Relaxed structures: β-Al0.25In0.25Ga1.5O3/β-AlIn0.5Ga0.5O3 on β-Ga2O3(001)

Each layer is strained to the substrate's lattice, and an alloy is one ordered cell. In a superlattice, the layers' middles were held while the interfaces relaxed.

A superlattice of the two layers (Al13Ga19In8O60), relaxed in r2SCAN:
100
Lattice="12.254 0 0 0 3.039 0 5.7061 0 28.6538" pbc="T T T"
O 8.195 1.52 0.548
O 1.742 0 0.607
Ga 10.938 0 1.192
Ga 4.595 1.52 1.153
O 5.603 0 1.374
O 11.908 1.52 1.515
Al 1.468 1.52 1.749
In 7.668 0 1.863
O 3.279 1.52 2.438
O 9.705 0 2.618
O 1.316 0 3.155
O 7.541 1.52 3.374
Ga 3.16 0 3.841
Ga 9.512 1.52 4.028
O 5.095 0 4.163
O 11.395 1.52 4.359
Ga 6.091 1.52 4.508
Ga 12.375 0 4.62
O 2.814 1.52 5.013
O 9.162 0 5.18
O 6.716 1.52 6.198
O 12.773 0 6.427
Ga 3.219 1.52 6.801
Ga 9.621 0 6.965
O 4.206 0 7.088
O 10.614 1.52 7.231
In 6.289 0 7.543
Al 12.42 1.52 7.551
O 1.969 1.52 8.18
O 8.34 0 8.326
O 12.24 0 8.9
O 6.189 1.52 9.077
Ga 14.105 0 9.576
Ga 8.143 1.52 9.751
O 3.761 0 9.903
O 10.046 1.52 10.058
Ga 4.753 1.52 10.239
Ga 11.02 0 10.335
O 13.748 1.52 10.739
O 7.787 0 10.897
O 5.353 1.52 11.947
O 11.381 0 12.139
Ga 14.196 1.52 12.499
Ga 8.249 0 12.681
O 2.9 0 12.883
O 9.232 1.52 12.903
Al 11.016 1.52 13.241
In 5.008 0 13.314
O 12.86 1.52 13.781
O 7.046 0 14.105
O 10.772 0 14.618
O 5.022 1.52 14.862
In 12.845 0 15.301
Al 6.87 1.52 15.508
O 14.921 0 15.74
O 8.704 1.52 15.742
Al 9.583 0 15.998
Ga 3.641 1.52 16.07
O 6.585 0 16.628
O 12.356 1.52 16.618
O 9.92 0 17.752
O 4.207 1.52 17.772
Ga 12.926 1.52 18.315
Al 6.94 0 18.39
O 13.898 0 18.649
O 7.814 1.52 18.615
Al 9.632 1.52 18.873
In 16 0 19.105
O 11.5 1.52 19.47
O 5.801 0 19.803
O 9.434 0 20.301
O 15.989 1.52 20.634
In 11.489 0 20.999
Al 5.603 1.52 21.231
O 13.59 0 21.454
O 7.421 1.52 21.488
Al 8.292 0 21.723
Ga 14.566 1.52 21.802
O 11.061 1.52 22.341
O 5.316 0 22.356
O 8.644 0 23.483
O 15.153 1.52 23.497
Ga 11.649 1.52 24.036
Al 5.669 0 24.116
O 12.629 0 24.362
O 6.538 1.52 24.353
Al 8.361 1.52 24.619
In 14.719 0 24.834
O 10.233 1.52 25.216
O 16.792 0 25.533
O 8.163 0 26.039
O 14.725 1.52 26.347
In 10.216 0 26.758
Al 16.614 1.52 26.926
O 12.325 0 27.157
O 6.175 1.52 27.263
Al 7.06 0 27.497
Ga 13.299 1.52 27.515
O 16.3 0 28.03
O 9.735 1.52 28.089
